Relaxed structures from a DFT study of the gas-phase reaction Si(CH3)2(N(CH3)2)2 + Si(O)(OSiH3)3 → Si(CH2)(CH3)(N(CH3)2)2 + Si(OH)(OSiH3)3; second reactant: a molecular model of a non-bridging oxygen, surface modeled: silica

They can include metastable forms and fragments. Learned potentials proposed many of the starting structures.

A free molecule (6 C, 17 H, 2 N and 1 Si atoms, doublet), relaxed in ωB97X-D3(BJ):
26
pbc="F F F"
C 0.152 0.859 -2.143
H 0.931 1.409 -2.684
H -0.824 0.861 -2.642
Si 0.418 0.173 -0.444
C 2.261 0.033 -0.152
H 2.486 -0.323 0.866
H 2.677 -0.7 -0.863
H 2.791 0.985 -0.311
N -0.255 1.158 0.803
C -1.69 1.371 0.845
H -1.98 2.356 0.428
H -2.205 0.588 0.27
H -2.064 1.328 1.886
C 0.49 2.148 1.55
H 0.337 3.175 1.161
H 0.18 2.152 2.612
H 1.567 1.933 1.521
N -0.426 -1.33 -0.37
C -0.632 -2 0.899
H 0.111 -2.804 1.076
H -0.557 -1.276 1.723
H -1.635 -2.463 0.942
C -0.512 -2.224 -1.507
H 0.241 -3.037 -1.462
H -0.353 -1.671 -2.444
H -1.509 -2.701 -1.56

The products' complex (6 C, 27 H, 2 N, 4 O and 5 Si atoms, doublet), relaxed in ωB97X-D3(BJ):
44
pbc="F F F"
C 1.982 1.737 -0.74
H 2.788 1.224 -0.18
H 2.456 2.387 -1.497
H 1.407 0.966 -1.271
N 1.118 2.512 0.136
C 1.804 3.589 0.818
H 2.62 3.218 1.471
H 2.259 4.287 0.091
H 1.109 4.166 1.443
Si -0.428 1.916 0.56
C -1.368 3.226 1.504
H -2.389 2.868 1.712
H -1.453 4.16 0.926
H -0.895 3.461 2.471
C -1.352 1.387 -0.947
H -1.527 2.09 -1.769
H 0.504 -0.746 0.59
H -1.771 0.388 -1.105
N -0.264 0.468 1.556
C 0.677 0.568 2.67
H 1.602 1.058 2.334
H 0.264 1.143 3.521
H 0.94 -0.439 3.037
C -1.5 -0.204 1.951
H -1.292 -1.245 2.252
H -2.206 -0.232 1.109
H -1.999 0.303 2.8
O 0.899 -1.536 0.121
Si 0.188 -2.068 -1.224
O 0.748 -3.57 -1.501
Si 1.808 -4.527 -0.685
H 1.913 -5.806 -1.43
H 1.313 -4.801 0.688
H 3.146 -3.889 -0.611
O -1.441 -2.129 -1.078
Si -2.461 -3.192 -0.356
H -2.894 -4.23 -1.324
H -3.649 -2.438 0.12
H -1.797 -3.845 0.802
O 0.507 -1.121 -2.5
Si -0.19 -0.437 -3.812
H 0.228 0.986 -3.884
H -1.671 -0.513 -3.729
H 0.267 -1.14 -5.038
